Relaxed point defects in In3GaN4 (P63mc)

Each is one defect in a periodic cell, named by the atoms that it adds and removes. Nearby atoms may have rearranged, and its site needn't be the most stable one. Unless it was free, the lattice is the bulk crystal's, which may come from another functional.

Ga in place of one N atom (Ga13In36N47, charge +4), loosely relaxed in r2SCAN+rVV10:
96
Lattice="0 0 -11.1513 0 -11.9294 0 -10.3312 -5.9647 0" pbc="T T T"
In -5.234 -12.919 -11.115
In -1.843 -12.935 -11.142
In -6.939 -9.832 -11.142
In -5.226 -6.952 -11.141
In -8.648 -6.906 -11.116
In -3.486 -3.923 -11.147
N -1.918 -10.877 -10.507
N -8.759 -10.798 -10.509
N -5.133 -10.845 -10.517
N -3.456 -8.052 -10.498
N -5.313 -4.886 -10.514
N -1.649 -4.911 -10.504
N -0.062 -2.064 -10.518
N -8.609 -16.621 -10.367
N -7.137 -14.066 -10.365
N -3.546 -13.905 -10.28
N -6.947 -7.872 -10.28
N -0.017 -7.945 -10.257
Ga -8.828 -14.798 -9.349
Ga -3.401 -13.889 -8.351
In -8.624 -10.941 -8.37
In -5.095 -10.863 -8.362
In -1.72 -10.912 -8.369
Ga -6.881 -8.003 -8.351
In -3.507 -7.972 -8.355
In -5.216 -4.94 -8.366
In -1.742 -4.888 -8.362
In -0.023 -2.081 -8.361
In -6.668 -13.869 -8.151
Ga -0.38 -7.731 -8.204
In -8.536 -5.197 -8.15
N -10.255 -15.662 -7.854
N -8.791 -13.098 -7.848
N -6.875 -9.856 -7.725
N -5.294 -6.997 -7.71
N -3.482 -3.837 -7.707
N -1.788 -1.042 -7.729
N -4.938 -12.891 -7.64
N -8.514 -7.181 -7.634
N -6.93 -15.885 -7.528
N -3.387 -9.893 -7.517
N -0.012 -4.051 -7.516
Ga -6.896 -15.903 -5.561
In -8.65 -12.935 -5.601
In -6.883 -9.894 -5.554
Ga -3.451 -9.93 -5.574
In -0.007 -9.899 -5.603
Ga -0.016 -3.977 -5.572
In -1.758 -1.017 -5.558
In -5.107 -12.878 -5.467
In -8.618 -7.037 -5.462
In -5.244 -6.953 -5.535
In -1.75 -6.945 -5.482
In -3.491 -3.909 -5.532
N -8.527 -16.846 -4.999
N -6.895 -14.018 -4.999
N -8.723 -10.877 -4.998
N -1.825 -10.862 -4.999
N -3.475 -8.057 -4.968
N -1.65 -4.893 -4.971
N -5.056 -10.825 -4.902
N -5.303 -4.893 -4.926
N -0.042 -2.137 -4.903
N -0.024 -7.938 -4.794
N -3.445 -13.901 -4.683
N -6.898 -7.957 -4.68
In -8.615 -16.861 -2.819
In -6.926 -13.936 -2.821
In -8.67 -10.863 -2.836
In -1.816 -10.918 -2.838
In -3.491 -7.974 -2.786
Ga -0.046 -7.927 -2.841
In -5.227 -4.937 -2.759
In -1.732 -4.924 -2.787
Ga -3.48 -13.901 -2.748
In -5.182 -10.885 -2.733
Ga -6.919 -7.927 -2.746
In -0.052 -2 -2.734
N -8.76 -12.955 -2.241
N -0.049 -9.797 -2.24
N -1.644 -7.008 -2.189
N -5.128 -12.977 -2.119
N -1.875 -12.954 -2.14
N -6.937 -9.793 -2.141
N -8.546 -6.969 -2.12
N -5.296 -7.001 -2.139
N -3.476 -3.842 -2.145
N -6.94 -15.879 -1.935
N -3.464 -9.917 -1.933
N -0.036 -3.974 -1.937
In -8.722 -12.751 -0.142
In -0.21 -9.934 -0.143
In -1.754 -6.944 -0.057
Ga -3.507 -9.936 -0.004
Ga -6.891 -3.978 -0.022
Ga -0.04 -3.928 -0.006

Ga in place of one N atom (Ga13In36N47, charge -2), loosely relaxed in r2SCAN+rVV10:
96
Lattice="0 0 -11.1513 0 -11.9294 0 -10.3312 -5.9647 0" pbc="T T T"
In -1.681 -7.005 -10.98
N -3.535 -8.121 -10.686
N -6.85 -14.058 -10.553
N -8.473 -4.943 -10.554
N -1.621 -4.847 -10.618
N -8.723 -10.875 -10.512
N -5.085 -10.896 -10.537
N -1.836 -10.872 -10.521
N -5.275 -4.913 -10.5
N -0.004 -2.094 -10.529
N -10.214 -13.988 -10.407
N -3.446 -13.895 -10.315
N -6.918 -7.969 -10.32
Ga -10.077 -14.055 -8.458
In -3.695 -8.049 -8.493
In -6.775 -14.001 -8.391
Ga -3.451 -13.824 -8.376
In -5.202 -10.936 -8.371
In -1.756 -10.83 -8.35
Ga -6.979 -7.994 -8.378
In -8.494 -5.026 -8.391
In -1.759 -4.723 -8.428
In -0.022 -1.963 -8.368
In -8.717 -10.961 -8.343
In -5.135 -4.995 -8.322
N -10.22 -15.902 -7.767
N -8.542 -13.024 -7.767
N -1.835 -12.921 -7.762
N -6.95 -9.847 -7.765
N -5.05 -12.954 -7.734
Ga -1.619 -7.058 -7.727
N -8.534 -7.048 -7.733
N -5.433 -7.045 -7.719
N -3.503 -3.713 -7.711
N -3.521 -9.978 -7.518
N -6.846 -4.006 -7.533
N -0.006 -3.895 -7.499
In -10.325 -15.822 -5.606
In -8.662 -12.966 -5.607
In -5.141 -12.937 -5.587
In -1.755 -12.918 -5.605
In -6.907 -9.904 -5.609
Ga -3.46 -9.91 -5.579
In -8.576 -6.957 -5.586
In -5.159 -7.014 -5.573
Ga -6.868 -3.984 -5.601
Ga -0.021 -3.957 -5.557
In -3.4 -3.942 -5.559
In -1.725 -6.909 -5.294
N -8.494 -16.823 -4.967
N -6.882 -14.049 -4.968
N -8.725 -10.884 -4.984
N -5.084 -10.872 -4.973
N -1.823 -10.852 -4.995
N -5.248 -4.922 -4.979
N -0.001 -2.072 -4.963
N -3.492 -8.117 -4.788
N -1.597 -4.798 -4.754
N -3.441 -13.893 -4.741
N -6.898 -7.957 -4.747
N -10.291 -13.93 -4.631
In -6.88 -13.964 -2.814
Ga -3.443 -13.907 -2.81
In -8.633 -10.923 -2.827
In -5.149 -10.913 -2.824
In -1.743 -10.923 -2.838
Ga -6.895 -7.958 -2.817
In -8.568 -4.954 -2.815
In -5.189 -4.956 -2.823
In -0.011 -2.019 -2.813
Ga -10.307 -13.928 -2.712
In -3.449 -8.003 -2.641
In -1.689 -4.939 -2.621
N -10.325 -15.822 -2.173
N -8.674 -12.972 -2.167
N -5.064 -12.98 -2.195
N -1.828 -12.983 -2.171
N -6.889 -9.817 -2.172
N -8.509 -7.02 -2.195
N -5.308 -7.003 -2.173
N -3.479 -3.83 -2.151
N -1.595 -7.033 -2.059
N -3.44 -10.015 -1.961
N -6.877 -3.985 -1.959
N -10.272 -9.913 -1.939
In -10.316 -15.935 -0.026
In -8.58 -12.925 -0.023
In -5.13 -12.941 -0.041
In -1.752 -12.931 -0.007
Ga -3.462 -9.995 -0.036
Ga -10.302 -9.919 -0.015
In -6.9 -9.919 -0.007
In -8.59 -6.992 -0.04
In -5.256 -6.953 -0.026
Ga -6.879 -3.987 -0.02
In -3.485 -3.922 -0.001

Ga in place of one N atom (Ga13In36N47, charge +3, atomic moments summing to 0.7 μB), loosely relaxed in r2SCAN+rVV10:
96
Lattice="0 0 -11.1513 0 -11.9294 0 -10.3312 -5.9647 0" pbc="T T T"
Ga -10.312 -9.943 -11.149
In -8.606 -6.992 -11.144
In -3.472 -3.936 -11.128
N -3.469 -8.052 -10.68
N -1.824 -10.896 -10.598
N -8.518 -16.837 -10.508
N -6.874 -14.028 -10.519
N -8.699 -10.867 -10.523
N -5.043 -10.853 -10.496
N -5.293 -4.9 -10.507
N -1.618 -4.923 -10.549
N -0.014 -2.125 -10.514
N -10.297 -13.923 -10.394
N -3.441 -13.907 -10.308
N -6.894 -7.947 -10.308
Ga -9.89 -14.037 -8.586
In -3.718 -7.78 -8.611
In -1.778 -11.089 -8.498
In -6.776 -13.924 -8.373
In -8.627 -10.899 -8.378
Ga -6.956 -7.958 -8.38
In -8.568 -5.024 -8.364
In -1.795 -5.001 -8.394
In -5.259 -4.911 -8.352
In -0.049 -2.107 -8.363
Ga -3.44 -1.989 -8.38
In -5.115 -10.862 -8.348
N -8.626 -12.966 -7.736
N -5.004 -12.917 -7.724
N -6.876 -9.807 -7.733
N -0.102 -9.77 -7.725
N -8.576 -7.06 -7.736
N -5.406 -6.968 -7.699
N -3.497 -3.845 -7.734
N -1.83 -1.1 -7.711
N -6.961 -15.867 -7.517
N -3.278 -9.761 -7.537
N -0.066 -4.093 -7.527
Ga -1.685 -8.564 -7.188
In -8.601 -12.943 -5.561
In -5.126 -12.948 -5.562
In -6.899 -9.908 -5.57
In -8.58 -7.016 -5.572
Ga -6.876 -3.973 -5.578
Ga -0.002 -3.995 -5.583
In -3.457 -3.928 -5.576
In -1.745 -1.027 -5.55
Ga -3.467 -9.954 -5.51
In -5.21 -6.97 -5.541
In -10.253 -15.937 -5.441
In -1.687 -6.927 -5.118
N -6.87 -14.047 -4.951
N -8.721 -10.885 -4.965
N -5.066 -10.875 -4.981
N -1.819 -10.867 -4.975
N -10.329 -8.098 -4.967
N -5.268 -4.902 -4.962
N -3.477 -8.087 -4.897
N -8.454 -4.955 -4.942
N -1.628 -4.862 -4.905
N -10.249 -13.952 -4.693
N -6.891 -7.968 -4.733
N -3.442 -1.987 -4.727
In -6.865 -13.958 -2.787
Ga -3.45 -13.91 -2.795
In -8.632 -10.909 -2.797
In -5.152 -10.928 -2.8
In -1.754 -10.934 -2.791
In -10.317 -7.996 -2.801
Ga -6.904 -7.962 -2.802
In -8.545 -4.986 -2.768
In -5.195 -4.927 -2.801
Ga -10.272 -13.937 -2.745
In -3.494 -8.008 -2.706
In -1.705 -4.879 -2.712
N -1.607 -7.017 -2.252
N -10.318 -15.81 -2.198
N -8.684 -12.975 -2.178
N -5.055 -12.977 -2.161
N -6.88 -9.821 -2.167
N -8.506 -7.037 -2.151
N -5.301 -6.997 -2.206
N -1.816 -1.068 -2.204
N -3.467 -3.834 -2.136
N -3.447 -9.975 -1.961
N -6.887 -15.904 -1.932
N -10.308 -9.938 -1.93
In -10.325 -15.914 -0.06
In -8.57 -12.897 -0.051
In -1.68 -6.96 -0.07
In -5.278 -6.921 -0.077
In -1.749 -1.061 -0.059
Ga -6.894 -15.891 0
In -5.122 -12.921 -0.004
Ga -3.451 -9.965 -0.038
In -6.874 -9.897 -0.007

Ga in place of one N atom (Ga13In36N47, charge -1, atomic moments summing to 0.7 μB), loosely relaxed in r2SCAN+rVV10:
96
Lattice="0 0 -11.1513 0 -11.9294 0 -10.3312 -5.9647 0" pbc="T T T"
In -1.67 -6.994 -11.015
N -3.518 -8.107 -10.704
N -8.474 -4.942 -10.553
N -1.62 -4.85 -10.611
N -6.852 -14.053 -10.542
N -8.718 -10.874 -10.513
N -5.077 -10.886 -10.535
N -1.836 -10.873 -10.524
N -5.276 -4.909 -10.5
N -0.003 -2.094 -10.522
N -10.223 -13.986 -10.398
N -3.447 -13.892 -10.315
N -6.906 -7.967 -10.32
In -3.713 -8.054 -8.551
Ga -10.09 -14.122 -8.465
In -6.8 -13.99 -8.382
Ga -3.464 -13.822 -8.377
In -5.191 -10.925 -8.37
In -1.754 -10.854 -8.355
Ga -6.965 -7.997 -8.379
In -8.492 -5.049 -8.393
In -1.809 -4.729 -8.43
In -0.027 -1.985 -8.361
In -8.709 -10.96 -8.349
In -5.154 -4.976 -8.327
N -10.221 -15.94 -7.758
N -8.602 -13.035 -7.763
N -1.84 -12.933 -7.757
N -6.944 -9.85 -7.762
N -5.064 -12.942 -7.734
N -8.527 -7.07 -7.73
Ga -1.614 -7.076 -7.686
N -5.404 -7.036 -7.724
N -3.527 -3.704 -7.703
N -3.499 -9.941 -7.529
N -6.865 -3.999 -7.531
N -0.032 -3.936 -7.51
In -10.32 -15.832 -5.597
In -8.659 -12.966 -5.595
In -5.139 -12.933 -5.583
In -1.755 -12.919 -5.599
In -6.905 -9.904 -5.603
Ga -3.452 -9.9 -5.579
In -8.573 -6.958 -5.581
In -5.16 -7.005 -5.567
Ga -6.872 -3.982 -5.597
Ga -0.022 -3.961 -5.56
In -3.406 -3.936 -5.552
In -1.702 -6.902 -5.249
N -8.491 -16.826 -4.961
N -6.88 -14.045 -4.969
N -8.726 -10.883 -4.985
N -5.075 -10.864 -4.98
N -1.824 -10.85 -4.997
N -10.329 -8.041 -4.971
N -5.251 -4.917 -4.979
N -3.481 -8.102 -4.801
N -1.6 -4.79 -4.754
N -3.442 -13.889 -4.739
N -6.892 -7.956 -4.749
N -10.278 -13.941 -4.623
In -6.878 -13.961 -2.812
Ga -3.442 -13.902 -2.809
In -8.634 -10.921 -2.822
In -5.146 -10.913 -2.828
In -1.742 -10.924 -2.838
Ga -6.893 -7.956 -2.818
In -8.565 -4.956 -2.808
In -5.189 -4.948 -2.824
In -0.007 -2.02 -2.817
Ga -10.296 -13.932 -2.707
In -3.447 -7.999 -2.649
In -1.688 -4.926 -2.621
N -10.323 -15.824 -2.169
N -8.671 -12.97 -2.161
N -5.063 -12.976 -2.192
N -6.886 -9.817 -2.177
N -8.507 -7.023 -2.192
N -5.303 -7 -2.182
N -3.478 -3.825 -2.15
N -1.823 -1.054 -2.173
N -1.59 -7.028 -2.08
N -3.438 -10.008 -1.968
N -6.876 -3.98 -1.956
N -10.271 -9.911 -1.934
In -10.317 -15.939 -0.028
In -8.58 -12.925 -0.018
In -5.132 -12.935 -0.037
In -1.75 -12.935 -0.009
Ga -3.456 -9.995 -0.046
Ga -10.3 -9.916 -0.01
In -6.896 -9.916 -0.012
In -8.589 -6.996 -0.037
In -5.258 -6.942 -0.041
Ga -6.88 -3.981 -0.019
In -3.486 -3.917 -0.003

In in place of one N atom (Ga12In37N47, charge +2), loosely relaxed in r2SCAN+rVV10:
96
Lattice="0 0 -11.1513 0 -11.9294 0 -10.3312 -5.9647 0" pbc="T T T"
Ga -10.309 -9.936 -11.131
In -3.484 -3.929 -11.103
N -3.5 -8.067 -10.804
N -1.844 -10.891 -10.561
N -1.619 -4.923 -10.591
N -6.865 -14.042 -10.521
N -8.705 -10.867 -10.509
N -5.055 -10.861 -10.519
N -8.492 -4.932 -10.534
N -5.298 -4.904 -10.506
N -0.025 -2.122 -10.506
N -10.297 -13.941 -10.371
N -3.447 -13.898 -10.31
N -6.903 -7.961 -10.322
In -3.826 -7.775 -8.735
Ga -9.858 -14.135 -8.553
In -6.752 -13.947 -8.373
Ga -3.438 -13.891 -8.379
In -1.763 -10.978 -8.429
In -8.676 -10.923 -8.361
In -5.126 -10.852 -8.364
Ga -6.999 -7.992 -8.385
In -8.525 -5.086 -8.385
In -1.876 -5.111 -8.407
In -0.097 -2.127 -8.351
In -5.235 -4.923 -8.341
N -10.292 -15.865 -7.772
N -8.597 -12.997 -7.751
N -1.843 -12.979 -7.725
N -5.006 -12.901 -7.734
N -6.914 -9.84 -7.749
N -8.606 -7.116 -7.743
N -5.476 -6.981 -7.711
N -3.492 -3.811 -7.739
N -3.35 -9.71 -7.572
N -6.939 -15.888 -7.523
N -0.137 -4.129 -7.534
In -1.735 -8.069 -7.112
In -8.598 -12.964 -5.579
In -5.113 -12.942 -5.579
In -6.906 -9.915 -5.591
Ga -3.447 -9.938 -5.56
In -8.571 -7.008 -5.59
In -5.191 -6.984 -5.566
Ga -6.873 -3.981 -5.589
Ga -0.018 -4.003 -5.587
In -3.435 -3.93 -5.585
In -1.741 -1.021 -5.571
In -10.254 -15.918 -5.541
N -6.849 -14.048 -4.96
N -8.727 -10.9 -4.976
N -5.054 -10.86 -5.006
N -1.809 -10.861 -5.001
N -10.321 -8.095 -4.985
N -5.254 -4.911 -4.983
N -3.422 -8.06 -4.913
N -8.46 -4.951 -4.949
N -1.624 -4.796 -4.799
N -3.435 -13.91 -4.732
N -6.882 -7.975 -4.749
In -1.597 -6.872 -4.699
N -10.168 -14.001 -4.609
In -6.855 -13.961 -2.798
Ga -3.449 -13.895 -2.8
In -8.632 -10.923 -2.806
In -5.155 -10.934 -2.834
In -1.734 -10.941 -2.826
In -10.314 -7.987 -2.822
Ga -6.915 -7.97 -2.821
In -8.547 -4.988 -2.785
In -5.194 -4.921 -2.831
Ga -10.19 -13.994 -2.674
In -3.529 -8.034 -2.671
In -1.71 -4.787 -2.602
N -1.589 -7.012 -2.293
N -5.056 -12.969 -2.172
N -6.878 -9.826 -2.182
N -8.505 -7.039 -2.164
N -5.319 -6.989 -2.236
N -1.81 -1.069 -2.195
N -10.314 -15.847 -2.145
N -8.649 -12.97 -2.13
N -3.505 -3.807 -2.11
N -3.439 -10.011 -1.997
N -6.884 -3.977 -1.95
N -10.263 -9.912 -1.912
Ga -3.454 -9.995 -0.071
In -1.679 -6.975 -0.057
In -5.319 -6.906 -0.112
In -10.328 -15.948 -0.012
Ga -6.894 -15.899 -0.016
In -8.569 -12.902 -0.004
In -5.126 -12.924 -0.015
In -6.883 -9.91 -0.018
In -8.618 -7.008 -0.006
In -1.753 -1.04 -0.038

In in place of one N atom (Ga12In37N47, charge +4), loosely relaxed in r2SCAN+rVV10:
96
Lattice="0 0 -11.1513 0 -11.9294 0 -10.3312 -5.9647 0" pbc="T T T"
In -5.24 -12.924 -11.114
In -1.839 -12.936 -11.144
In -6.938 -9.834 -11.146
In -8.649 -6.899 -11.115
In -5.242 -6.945 -11.147
In -3.498 -3.918 -11.15
N -1.908 -10.876 -10.513
N -8.755 -10.806 -10.514
N -5.131 -10.848 -10.518
N -3.463 -8.052 -10.527
N -5.32 -4.884 -10.513
N -1.652 -4.906 -10.529
N -0.058 -2.067 -10.517
N -8.606 -16.621 -10.364
N -7.134 -14.067 -10.361
N -3.543 -13.903 -10.281
N -6.95 -7.877 -10.281
N -0.006 -7.949 -10.338
Ga -8.892 -14.755 -9.286
Ga -3.401 -13.882 -8.352
In -8.602 -10.945 -8.376
In -5.095 -10.879 -8.363
In -1.707 -10.929 -8.376
Ga -6.892 -8.009 -8.353
In -3.591 -7.999 -8.388
In -5.214 -4.941 -8.366
In -1.76 -4.813 -8.391
In -0.012 -2.079 -8.361
In -6.645 -13.886 -8.169
In -8.513 -5.206 -8.171
In -0.578 -7.614 -8.117
N -10.227 -15.723 -7.853
N -8.72 -13.092 -7.847
N -6.864 -9.856 -7.725
N -5.318 -6.994 -7.705
N -3.494 -3.823 -7.702
N -1.783 -1.054 -7.73
N -4.93 -12.893 -7.638
N -8.511 -7.187 -7.634
N -6.918 -15.893 -7.523
N -3.379 -9.901 -7.525
N -0.002 -4.057 -7.524
In -10.321 -15.88 -5.606
In -8.627 -12.941 -5.605
In -6.879 -9.897 -5.557
Ga -3.446 -9.933 -5.579
Ga -6.89 -3.978 -5.564
Ga -0.01 -3.98 -5.579
In -1.755 -1.022 -5.561
In -5.107 -12.882 -5.471
In -8.616 -7.035 -5.468
In -5.248 -6.954 -5.531
In -3.491 -3.905 -5.529
In -1.77 -6.934 -5.307
N -6.884 -14.028 -4.993
N -8.721 -10.883 -5.007
N -1.82 -10.863 -5.008
N -8.513 -4.921 -4.991
N -1.647 -4.871 -4.952
N -5.052 -10.828 -4.906
N -3.493 -8.07 -4.949
N -5.295 -4.897 -4.924
N -0.037 -2.142 -4.909
N -0.005 -7.948 -4.802
N -3.443 -13.897 -4.682
N -6.901 -7.961 -4.68
In -8.604 -16.866 -2.819
In -6.915 -13.943 -2.821
In -8.664 -10.864 -2.846
In -1.81 -10.923 -2.847
In -3.516 -7.989 -2.765
Ga -0.023 -7.94 -2.838
In -5.23 -4.935 -2.758
In -1.731 -4.893 -2.766
Ga -3.481 -13.895 -2.749
In -5.181 -10.893 -2.737
Ga -6.924 -7.93 -2.747
In -0.046 -1.998 -2.739
N -8.746 -12.953 -2.255
N -0.043 -9.807 -2.252
N -1.647 -7.005 -2.234
N -5.125 -12.978 -2.118
N -1.871 -12.958 -2.143
N -6.933 -9.796 -2.144
N -8.545 -6.972 -2.118
N -5.308 -6.997 -2.14
N -3.485 -3.835 -2.143
N -6.939 -15.879 -1.929
N -3.461 -9.932 -1.936
N -0.021 -3.97 -1.939
In -8.706 -12.764 -0.152
In -0.189 -9.939 -0.151
In -1.752 -6.944 -0.089
Ga -6.907 -15.898 -0.012
Ga -3.503 -9.948 -0.009
Ga -0.028 -3.927 -0.011

In in place of one N atom (Ga12In37N47, charge -2), loosely relaxed in r2SCAN+rVV10:
96
Lattice="0 0 -11.1513 0 -11.9294 0 -10.3312 -5.9647 0" pbc="T T T"
In -1.681 -7.01 -11.005
N -3.55 -8.121 -10.76
N -6.845 -14.06 -10.552
N -8.469 -4.95 -10.558
N -1.624 -4.845 -10.649
N -8.718 -10.875 -10.509
N -5.083 -10.892 -10.53
N -1.838 -10.876 -10.523
N -5.286 -4.908 -10.496
N -0.008 -2.096 -10.518
N -10.212 -13.99 -10.423
N -3.446 -13.889 -10.313
N -6.919 -7.973 -10.319
In -3.795 -8.061 -8.595
Ga -10.025 -14.104 -8.483
In -1.802 -4.624 -8.491
In -6.757 -14.007 -8.393
Ga -3.461 -13.797 -8.376
In -5.2 -10.931 -8.363
In -1.755 -10.831 -8.356
Ga -7.001 -8.003 -8.378
In -8.475 -5.049 -8.399
In -0.026 -1.963 -8.357
In -8.715 -10.967 -8.346
In -5.134 -4.998 -8.318
N -10.203 -15.933 -7.778
N -8.529 -13.033 -7.78
N -1.839 -12.916 -7.759
N -6.955 -9.85 -7.763
N -5.053 -12.937 -7.73
N -8.542 -7.061 -7.729
N -5.464 -7.045 -7.721
N -3.53 -3.679 -7.707
In -1.67 -7.047 -7.615
N -3.508 -9.937 -7.529
N -6.846 -4.008 -7.535
N -0.029 -3.921 -7.506
In -10.311 -15.829 -5.613
In -8.655 -12.972 -5.615
In -5.137 -12.943 -5.584
In -1.754 -12.919 -5.601
In -6.905 -9.908 -5.606
Ga -3.454 -9.903 -5.578
In -8.567 -6.959 -5.584
In -5.14 -7.021 -5.577
Ga -6.863 -3.989 -5.603
In -3.385 -3.951 -5.558
Ga -0.022 -3.963 -5.553
In -1.702 -6.901 -5.071
N -6.878 -14.055 -4.972
N -8.725 -10.891 -4.991
N -5.076 -10.874 -4.989
N -1.816 -10.848 -5.007
N -10.325 -8.039 -4.978
N -8.485 -4.899 -4.968
N -5.24 -4.927 -4.993
N -3.497 -8.131 -4.752
N -6.889 -7.959 -4.755
N -3.438 -13.897 -4.743
N -1.586 -4.761 -4.702
N -10.243 -13.959 -4.598
In -6.876 -13.961 -2.819
Ga -3.443 -13.902 -2.814
In -8.627 -10.924 -2.832
In -5.149 -10.92 -2.842
In -1.737 -10.929 -2.849
Ga -6.899 -7.959 -2.827
In -8.566 -4.96 -2.818
In -5.193 -4.949 -2.842
In -0.005 -2.018 -2.829
Ga -10.271 -13.949 -2.684
In -3.477 -8.021 -2.596
In -1.687 -4.899 -2.568
N -10.322 -15.836 -2.162
N -8.661 -12.966 -2.155
N -5.062 -12.979 -2.196
N -6.882 -9.817 -2.181
N -8.508 -7.024 -2.197
N -5.323 -6.991 -2.185
N -1.824 -1.059 -2.178
N -1.589 -7.032 -2.102
N -3.495 -3.82 -2.146
N -3.438 -10.041 -1.968
N -6.879 -3.982 -1.964
N -10.249 -9.901 -1.931
Ga -3.461 -10.017 -0.05
In -5.287 -6.931 -0.051
In -10.315 -15.95 -0.024
In -8.569 -12.922 -0.019
In -5.132 -12.935 -0.045
In -1.751 -12.935 -0.016
Ga -10.286 -9.912 -0.014
In -6.896 -9.919 -0.018
In -8.596 -7 -0.045
Ga -6.884 -3.983 -0.026
In -3.511 -3.911 -0.007

In in place of one N atom (Ga12In37N47, charge +3, atomic moments summing to 0.7 μB), loosely relaxed in r2SCAN+rVV10:
96
Lattice="0 0 -11.1513 0 -11.9294 0 -10.3312 -5.9647 0" pbc="T T T"
Ga -10.298 -9.939 -11.121
In -8.607 -7 -11.145
In -3.481 -3.933 -11.091
N -3.489 -8.07 -10.787
N -1.833 -10.894 -10.571
N -1.615 -4.933 -10.555
N -6.869 -14.04 -10.523
N -8.693 -10.873 -10.512
N -5.046 -10.86 -10.511
N -8.505 -4.92 -10.522
N -5.297 -4.909 -10.505
N -0.011 -2.124 -10.5
N -10.297 -13.935 -10.399
N -3.441 -13.9 -10.302
N -6.878 -7.953 -10.314
In -3.961 -7.971 -8.762
Ga -9.871 -14.094 -8.584
In -6.771 -13.956 -8.376
In -1.766 -10.998 -8.443
In -8.648 -10.917 -8.368
In -5.143 -10.915 -8.356
Ga -7.008 -7.973 -8.38
In -8.56 -5.037 -8.375
In -1.796 -5.049 -8.379
Ga -3.43 -1.983 -8.376
In -5.237 -4.935 -8.348
In -0.077 -2.1 -8.349
N -8.614 -12.987 -7.749
N -1.842 -12.99 -7.719
N -5.011 -12.946 -7.72
N -6.894 -9.825 -7.748
N -0.036 -9.809 -7.741
N -8.597 -7.071 -7.738
N -5.445 -6.988 -7.705
N -3.479 -3.849 -7.741
N -3.359 -9.763 -7.563
N -6.94 -15.895 -7.523
N -0.08 -4.09 -7.519
In -1.799 -8.084 -7.12
In -8.597 -12.955 -5.577
In -5.123 -12.95 -5.563
Ga -10.325 -9.944 -5.575
In -6.904 -9.913 -5.588
In -8.562 -7 -5.58
In -5.182 -6.982 -5.556
Ga -6.875 -3.98 -5.587
In -3.445 -3.922 -5.581
In -1.739 -1.035 -5.562
In -10.264 -15.936 -5.518
Ga -3.455 -9.974 -5.55
N -6.863 -14.053 -4.956
N -8.721 -10.896 -4.967
N -5.063 -10.868 -4.995
N -1.814 -10.874 -4.998
N -10.308 -8.08 -4.968
N -3.384 -8.068 -4.971
N -5.255 -4.912 -4.982
N -8.46 -4.944 -4.947
N -1.617 -4.757 -4.805
N -10.225 -13.979 -4.682
N -3.439 -13.91 -4.722
N -6.872 -7.973 -4.749
In -1.615 -6.818 -4.71
In -6.855 -13.965 -2.795
Ga -3.449 -13.895 -2.79
In -1.735 -10.954 -2.824
In -8.629 -10.918 -2.801
In -5.163 -10.939 -2.823
In -10.303 -7.982 -2.804
Ga -6.912 -7.971 -2.821
In -8.542 -4.987 -2.782
In -5.192 -4.916 -2.828
Ga -10.21 -13.987 -2.717
In -3.516 -8.045 -2.7
In -1.708 -4.768 -2.604
N -5.3 -6.995 -2.26
N -1.597 -7.003 -2.307
N -10.317 -15.836 -2.176
N -8.665 -12.978 -2.163
N -5.057 -12.972 -2.166
N -6.877 -9.823 -2.174
N -8.492 -7.034 -2.152
N -1.808 -1.075 -2.188
N -3.504 -3.807 -2.098
N -3.438 -10.01 -2.001
N -10.263 -9.913 -1.899
N -6.883 -3.98 -1.942
Ga -3.445 -10.008 -0.079
In -1.676 -6.971 -0.067
In -5.309 -6.896 -0.14
In -10.328 -15.939 -0.038
Ga -6.895 -15.897 -0.01
In -8.566 -12.902 -0.033
In -5.123 -12.931 -0.011
In -6.876 -9.905 -0.013
In -1.744 -1.049 -0.035
